Relaxed surfaces of AgSn3Te4 (Pm-3m)

Miller indices refer to the conventional cell with roughly a = 6.2 Å. A slab's termination, or an adsorbate's site, needn't be the most stable one. Unless it was free, the lattice is the bulk crystal's, which may come from another functional.

A (100) slab (3 Ag, 9 Sn and 12 Te atoms), relaxed in r2SCAN with the first 8 atoms held:
24
Lattice="6.2221 0 0 0 6.2221 0 0 0 29.9552" pbc="T T F"
Te 0 0 13.422
Sn 3.111 0 13.422
Sn 0 3.111 13.422
Te 3.111 3.111 13.422
Ag 0 0 16.533
Te 3.111 0 16.533
Te 0 3.111 16.533
Sn 3.111 3.111 16.533
Te 0 0 7.098
Te 3.111 3.111 7.052
Sn 3.111 0 7.31
Sn 0 3.111 7.31
Sn 3.111 3.111 10.112
Te 3.111 0 10.219
Te 0 3.111 10.219
Ag 0 0 10.318
Te 0 0 19.561
Te 3.111 3.111 19.752
Sn 3.111 0 19.897
Sn 0 3.111 19.897
Ag 0 0 22.495
Sn 3.111 3.111 22.737
Te 3.111 0 22.861
Te 0 3.111 22.861

A (310) slab (6 Ag, 18 Sn and 24 Te atoms), relaxed in r2SCAN with the first 20 atoms held:
48
Lattice="6.2221 0 0 0 19.676 0 0 0 28.1732" pbc="T T F"
Ag 0 1.968 12.119
Te 3.111 1.968 12.119
Sn 0 11.806 12.119
Te 3.111 11.806 12.119
Te 0 8.854 13.103
Sn 3.111 8.854 13.103
Te 0 18.692 13.103
Sn 3.111 18.692 13.103
Sn 0 5.903 14.087
Te 3.111 5.903 14.087
Ag 0 15.741 14.087
Te 3.111 15.741 14.087
Te 0 2.951 15.07
Sn 3.111 2.951 15.07
Te 0 12.789 15.07
Sn 3.111 12.789 15.07
Sn 0 0 16.054
Te 3.111 0 16.054
Ag 0 9.838 16.054
Te 3.111 9.838 16.054
Te 0 15.958 7.203
Sn 3.111 16.47 7.239
Te 3.111 13.686 8.103
Ag 0 13.476 8.397
Te 0 10.825 9.196
Sn 3.111 10.612 9.4
Sn 0 17.398 9.772
Te 3.111 17.732 9.922
Te 3.111 7.811 10.199
Ag 0 7.691 10.509
Sn 3.111 14.8 10.859
Te 0 4.796 11.196
Sn 3.111 4.862 11.347
Te 0 14.887 11.31
Sn 3.111 16.661 16.826
Te 0 16.671 16.853
Te 0 7.076 17.076
Sn 3.111 6.83 17.327
Ag 0 3.975 17.697
Sn 0 13.569 17.895
Te 3.111 3.887 18.086
Te 3.111 13.791 18.092
Sn 3.111 10.846 18.782
Te 0 10.803 19.053
Sn 0 7.483 19.962
Te 3.111 7.749 20.229
Te 0 4.53 20.416
Sn 3.111 4.852 20.825

A (110) slab (3 Ag, 9 Sn and 12 Te atoms), relaxed in r2SCAN with the first 12 atoms held:
24
Lattice="6.2221 0 0 0 8.7994 0 0 0 27.599" pbc="T T F"
Te 0 2.2 11.6
Sn 3.111 2.2 11.6
Te 0 6.6 11.6
Sn 3.111 6.6 11.6
Ag 0 0 13.8
Te 3.111 0 13.8
Sn 0 4.4 13.8
Te 3.111 4.4 13.8
Te 0 2.2 15.999
Sn 3.111 2.2 15.999
Te 0 6.6 15.999
Sn 3.111 6.6 15.999
Sn 3.111 6.471 7.405
Te 0 6.003 7.492
Te 3.111 8.771 9.249
Sn 0 8.376 9.275
Te 3.111 4.353 9.392
Ag 0 4.263 9.669
Ag 0 4.263 17.93
Te 3.111 4.353 18.207
Sn 0 8.376 18.324
Te 3.111 8.771 18.35
Te 0 6.003 20.108
Sn 3.111 6.471 20.194

A (210) slab (4 Ag, 12 Sn and 16 Te atoms), relaxed in r2SCAN with the first 12 atoms held:
32
Lattice="6.2221 0 0 0 13.913 0 0 0 25.5304" pbc="T T F"
Te 0 4.174 11.374
Sn 3.111 4.174 11.374
Ag 0 11.13 11.374
Te 3.111 11.13 11.374
Sn 0 1.391 12.765
Te 3.111 1.391 12.765
Te 0 8.348 12.765
Sn 3.111 8.348 12.765
Ag 0 5.565 14.157
Te 3.111 5.565 14.157
Te 0 12.522 14.157
Sn 3.111 12.522 14.157
Te 3.111 12.535 7.021
Sn 0 12.324 7.309
Te 0 9.633 8.363
Te 3.111 2.865 8.662
Sn 3.111 9.957 8.684
Ag 0 2.525 9.114
Sn 3.111 0.111 9.563
Te 0 13.699 9.878
Te 3.111 6.942 10.046
Sn 0 7.042 10.195
Sn 3.111 2.781 15.363
Te 0 2.625 15.566
Te 3.111 9.689 15.733
Sn 0 9.78 15.948
Ag 0 0.024 16.727
Sn 3.111 6.878 16.78
Te 0 6.985 16.959
Te 3.111 13.854 16.961
Sn 3.111 11.275 18.272
Te 0 11.602 18.298
